Relaxed point defects in AgZnGaSe3 (Cm)

Each is one defect in a periodic cell, named by the atoms that it adds and removes. Nearby atoms may have rearranged, and its site needn't be the most stable one. Unless it was free, the lattice is the bulk crystal's, which may come from another functional.

As in place of one Se atom (Ag8AsGa8Se23Zn8, charge +1), relaxed in r2SCAN+rVV10:
48
Lattice="2.5784 7.9685 -5.3072 2.5784 -7.9685 -5.3072 -10.946 0 -5.279" pbc="T T T"
Zn -2.2 -0.019 -14.057
Se -2.899 -2.011 -12.842
Se -2.898 1.979 -12.85
Ga -5.267 -2.015 -12.419
Ga -5.266 1.972 -12.419
Se -5.759 -4.022 -11.063
Se -5.776 -0.019 -11.057
Se -5.762 3.98 -11.06
Ag -8.326 -4.001 -10.625
Ag -1.596 -2.105 -10.558
Ag -8.34 -0.005 -10.603
Ag -1.604 2.117 -10.562
Ag -8.335 3.99 -10.63
Se -2.32 0.006 -9.158
Se -2.332 -4.205 -9.121
Se 4.425 -1.991 -9.133
Se 4.419 1.985 -9.13
Se -2.338 4.211 -9.116
Zn -4.755 -4.041 -8.812
Zn 2.049 -1.975 -8.785
Zn -4.714 -0.017 -8.832
Zn 2.043 2.009 -8.785
Zn -4.761 4.01 -8.802
Se 1.321 -3.983 -7.604
Se -5.433 -2.017 -7.615
Se 1.323 0.014 -7.588
Se -5.429 1.979 -7.609
Se 1.323 4.027 -7.615
Ga -1.034 0.021 -7.173
Ga -1.022 -4.025 -7.111
Ga -7.816 -2.009 -7.133
Ga -7.811 1.964 -7.134
Ga -1.016 4.061 -7.112
Se -1.566 -1.986 -5.813
Se -8.328 -0.02 -5.76
Se -1.56 2.027 -5.807
Se -1.588 -5.966 -5.723
Se -1.584 6 -5.723
Ag -4.149 -1.796 -5.325
Ag -10.899 0.001 -5.316
Ag -4.136 1.796 -5.318
Se 1.847 -2.008 -3.837
As -4.987 0 -3.802
Se 1.85 1.999 -3.834
Zn -0.537 -1.945 -3.52
Zn -0.537 2.002 -3.51
Se -1.266 0.022 -2.287
Ga -3.636 0.016 -1.812

As in place of one Se atom (Ag8AsGa8Se23Zn8, charge +3), relaxed in r2SCAN+rVV10:
48
Lattice="2.5784 7.9685 -5.3072 2.5784 -7.9685 -5.3072 -10.946 0 -5.279" pbc="T T T"
Zn -2.935 0.003 -14.23
Ga -5.265 -1.96 -12.383
Ga -5.262 1.964 -12.379
Ga 1.84 -0.006 -11.739
Se -5.783 -3.952 -11.039
Se -5.795 0.002 -11.005
Se -5.775 3.958 -11.035
Se 0.912 -2.071 -10.912
Ag 4.444 0.01 -10.902
Se 0.917 2.056 -10.902
Ag -8.331 -4.133 -10.588
Ag -1.702 -2.054 -10.571
Ag -1.698 2.044 -10.576
Ag -8.325 4.111 -10.581
Se -9.034 -2.069 -9.163
Se -9.013 2.052 -9.171
Se -2.403 -4.118 -9.118
Se 4.373 -1.939 -9.106
Se -2.388 -0.006 -9.134
Se 4.366 1.936 -9.091
Se -2.393 4.119 -9.126
Zn -4.794 -3.931 -8.761
Zn -4.756 0.01 -8.758
Zn -4.783 3.95 -8.757
Zn 1.995 -2.062 -8.684
Zn 1.991 2.055 -8.673
Se -5.479 -5.979 -7.599
Se 1.31 -0.007 -7.571
Se -5.479 5.991 -7.594
Se 1.31 -4.089 -7.548
Se -5.483 -1.952 -7.49
Se -5.471 1.968 -7.483
Se 1.311 4.081 -7.536
Ga -1.062 -4.083 -7.162
Ga -1.044 -0.02 -7.196
Ga -1.063 4.06 -7.17
Ga -7.857 -2.028 -7.093
Ga -7.851 2.034 -7.091
Se -1.552 -2.054 -5.879
Se -8.721 0.004 -5.917
Se -1.542 2.026 -5.885
Ag -4.116 -1.922 -5.295
Ag 2.562 -0.018 -5.3
Ag -4.093 1.961 -5.299
Zn -0.458 -2.156 -3.685
Zn -0.435 2.147 -3.684
Se -3.575 0.029 -3.53
As -1.267 -0.004 -2.765

As in place of one Se atom (Ag8AsGa8Se23Zn8, charge +2, atomic moments summing to 0.7 μB), relaxed in r2SCAN+rVV10:
48
Lattice="2.5784 7.9685 -5.3072 2.5784 -7.9685 -5.3072 -10.946 0 -5.279" pbc="T T T"
Zn -2.946 -0.001 -14.224
Ga -5.274 -1.969 -12.383
Ga -5.271 1.962 -12.382
Ga 1.853 0 -11.759
Se -5.779 -3.963 -11.036
Se -5.786 -0.003 -10.998
Se -5.773 3.958 -11.036
Se 0.929 -2.066 -10.914
Ag 4.449 0.009 -10.924
Se 0.934 2.063 -10.902
Ag -8.326 -4.127 -10.59
Ag -1.677 -2.041 -10.58
Ag -1.672 2.031 -10.575
Ag -8.317 4.118 -10.583
Se -9.036 -2.061 -9.161
Se -9.025 2.054 -9.164
Se -2.405 -4.099 -9.116
Se 4.375 -1.935 -9.096
Se -2.389 -0.007 -9.125
Se 4.371 1.934 -9.088
Se -2.4 4.1 -9.121
Zn -4.789 -3.935 -8.757
Zn -4.784 3.932 -8.758
Zn 2 -2.061 -8.682
Zn -4.758 -0.004 -8.748
Zn 1.998 2.057 -8.667
Se -5.48 -5.984 -7.589
Se 1.306 -0.007 -7.579
Se -5.484 5.98 -7.593
Se 1.307 -4.073 -7.545
Se -5.489 -1.961 -7.485
Se -5.484 1.957 -7.487
Se 1.31 4.074 -7.537
Ga -1.062 -4.068 -7.168
Ga -1.048 -0.012 -7.188
Ga -1.061 4.058 -7.175
Ga -7.866 -2.029 -7.105
Ga -7.862 2.024 -7.103
Se -1.54 -2.051 -5.871
Se -8.727 -0.002 -5.911
Se -1.526 2.038 -5.875
Ag -4.1 -1.941 -5.297
Ag 2.574 -0.008 -5.316
Ag -4.08 1.985 -5.318
Zn -0.463 -2.134 -3.659
Zn -0.451 2.132 -3.654
Se -3.634 0.03 -3.534
As -1.29 -0.001 -2.794

As in place of one Se atom (Ag16AsGa16Se47Zn16, charge -1), relaxed in r2SCAN+rVV10:
96
Lattice="5.1568 7.9685 -10.6144 -5.1568 7.9685 10.6144 10.946 7.9685 5.279" pbc="T T T"
Se 8.041 9.944 -7.626
Ga 5.695 9.961 -7.155
Se 5.177 7.969 -5.779
Se 5.18 11.948 -5.776
Se 11.946 13.953 -5.784
Ag 2.599 7.969 -5.327
Se 8.585 11.94 -3.83
Zn 6.202 7.969 -3.514
Zn 6.197 11.959 -3.51
Zn 12.954 13.945 -3.517
Se 5.473 5.977 -2.314
Se 5.472 9.96 -2.314
Se 12.241 11.946 -2.325
Se 5.47 13.936 -2.308
Se 12.226 15.936 -2.316
Ga 9.882 11.96 -1.86
Ga 3.111 5.971 -1.836
Ga 3.111 9.965 -1.838
Ga 3.108 13.958 -1.841
Ga 9.862 15.937 -1.844
Se 2.609 3.983 -0.463
Se 2.62 7.969 -0.466
Se 9.377 9.96 -0.492
Se 2.608 11.956 -0.468
Se 9.372 13.934 -0.485
Se 2.58 15.938 -0.483
Se 9.371 17.94 -0.483
Ag 0.02 3.987 -0.03
Ag 0.036 7.969 -0.015
Ag 6.794 9.95 -0.047
Ag 0.02 11.951 -0.029
Ag 6.787 13.966 -0.001
Ag 6.781 17.918 -0.002
As 6.02 15.941 1.334
Se 6 7.971 1.487
Se 6.007 11.915 1.489
Se 12.769 13.942 1.472
Se 12.77 17.934 1.471
Zn 3.629 3.97 1.816
Zn 3.618 7.969 1.81
Zn 10.378 9.966 1.788
Zn 3.626 11.967 1.811
Zn 10.377 13.969 1.797
Zn 3.731 15.934 1.779
Zn 10.379 17.91 1.798
Se 2.889 5.974 3.002
Se 9.642 7.97 2.977
Se 2.89 9.964 3.002
Se 9.647 11.957 2.98
Se 2.883 13.959 2.989
Se 9.673 15.94 3.01
Se 9.647 19.92 2.981
Ga 7.243 15.937 3.296
Ga 0.531 5.974 3.476
Ga 7.285 7.969 3.46
Ga 0.532 9.961 3.476
Ga 7.281 11.966 3.468
Ga 0.538 13.943 3.462
Ga 7.283 19.911 3.471
Se 0.028 7.967 4.845
Se 6.79 9.956 4.829
Se 0.022 11.956 4.839
Se 6.813 13.952 4.815
Se 6.812 17.922 4.813
Ag 4.233 13.946 5.243
Ag 4.232 17.93 5.243
Ag -2.557 3.984 5.283
Ag 4.205 5.974 5.273
Ag -2.56 7.97 5.282
Ag 4.206 9.964 5.273
Ag -2.56 11.956 5.281
Se 3.426 7.969 6.791
Se 10.179 9.964 6.773
Se 3.429 11.967 6.785
Se 10.195 13.946 6.783
Se 3.433 15.938 6.779
Se 10.197 17.928 6.782
Se 10.18 21.913 6.774
Zn 1.04 7.968 7.124
Zn 7.796 9.96 7.096
Zn 1.041 11.948 7.104
Zn 7.8 13.939 7.071
Zn 7.801 17.93 7.067
Se 0.312 9.97 8.304
Se 7.084 11.957 8.293
Se 7.085 15.937 8.283
Ga -2.048 9.95 8.776
Ga 4.724 11.944 8.756
Ga 4.722 15.937 8.751
Se 4.22 13.945 10.123
Ag 1.638 13.962 10.567
Se 0.852 11.998 12.107
Se 7.605 13.943 12.079
Se 7.606 17.934 12.08
Zn 5.22 13.942 12.403
Ag 5.797 15.939 15.867

As in place of one Se atom (Ag16AsGa16Se47Zn16, atomic moments summing to 0.6 μB), relaxed in r2SCAN+rVV10:
96
Lattice="5.1568 7.9685 -10.6144 -5.1568 7.9685 10.6144 10.946 7.9685 5.279" pbc="T T T"
Se 8.026 9.955 -7.607
Ga 5.673 9.956 -7.14
Se 5.17 7.966 -5.763
Se 5.178 11.951 -5.774
Se 11.939 13.939 -5.808
Se 8.581 11.948 -3.823
Zn 6.197 7.966 -3.497
Zn 6.194 11.948 -3.508
Zn 12.951 13.938 -3.526
Se 5.474 5.973 -2.293
Se 5.473 9.962 -2.297
Se 12.234 11.949 -2.32
Se 5.452 13.945 -2.325
Se 12.235 15.938 -2.336
Ga 9.876 11.949 -1.856
Ga 9.879 15.937 -1.861
Ga 3.111 5.974 -1.834
Ga 3.111 9.96 -1.837
Ga 3.091 13.956 -1.839
Se 2.603 3.981 -0.465
Se 2.611 7.968 -0.466
Se 9.356 9.966 -0.481
Se 2.601 11.955 -0.471
Se 9.394 13.945 -0.486
Se 2.572 15.935 -0.47
Se 9.396 17.929 -0.484
Ag 13.533 15.935 -0.052
Ag 0.019 3.984 -0.019
Ag 0.032 7.969 -0.004
Ag 6.765 10.013 -0.004
Ag 0.019 11.951 -0.017
Ag 6.794 14.052 -0.049
Ag 6.796 17.821 -0.049
As 5.977 15.936 1.43
Se 6.008 7.971 1.47
Se 6.013 12.064 1.48
Se 12.774 13.94 1.472
Se 12.772 17.93 1.47
Zn 3.618 3.963 1.806
Zn 3.62 7.967 1.8
Zn 10.377 9.962 1.786
Zn 3.608 11.97 1.799
Zn 10.389 13.963 1.799
Zn 3.635 15.93 1.814
Zn 10.388 17.912 1.804
Se 2.904 5.968 2.994
Se 9.649 7.97 2.983
Se 2.902 9.966 2.993
Se 9.658 11.958 2.983
Se 2.868 13.945 3.01
Se 9.673 15.936 3.017
Se 9.66 19.919 2.985
Ga 7.293 7.969 3.446
Ga 7.277 15.939 3.408
Ga 0.539 5.969 3.469
Ga 0.537 9.965 3.47
Ga 7.305 11.983 3.475
Ga 0.515 13.944 3.476
Ga 7.306 19.895 3.476
Se 0.038 7.967 4.83
Se 6.783 9.968 4.805
Se 0.021 11.95 4.844
Se 6.802 13.954 4.843
Se 6.802 17.924 4.844
Ag -2.56 3.983 5.285
Ag 4.202 5.971 5.275
Ag -2.548 7.968 5.289
Ag 4.202 9.966 5.272
Ag -2.561 11.949 5.288
Ag 4.214 13.945 5.269
Ag 4.212 17.926 5.267
Se 3.427 7.969 6.787
Se 10.178 9.964 6.778
Se 3.423 11.956 6.791
Se 10.194 13.944 6.784
Se 3.425 15.935 6.794
Se 10.192 17.929 6.784
Se 10.177 21.909 6.779
Zn 1.041 7.967 7.103
Zn 7.795 9.968 7.087
Zn 1.038 11.956 7.11
Zn 7.808 13.949 7.103
Zn 7.806 17.925 7.104
Se 0.297 9.958 8.291
Se 7.077 11.956 8.293
Se 7.071 15.936 8.306
Ga -2.063 9.95 8.782
Ga 4.719 11.955 8.757
Ga 4.707 15.936 8.769
Se 4.201 13.939 10.132
Ag 1.612 13.9 10.614
Se 0.863 11.843 12.093
Se 7.603 13.943 12.076
Se 7.604 17.927 12.082
Zn 5.221 13.946 12.4
Ag 5.788 15.937 15.878
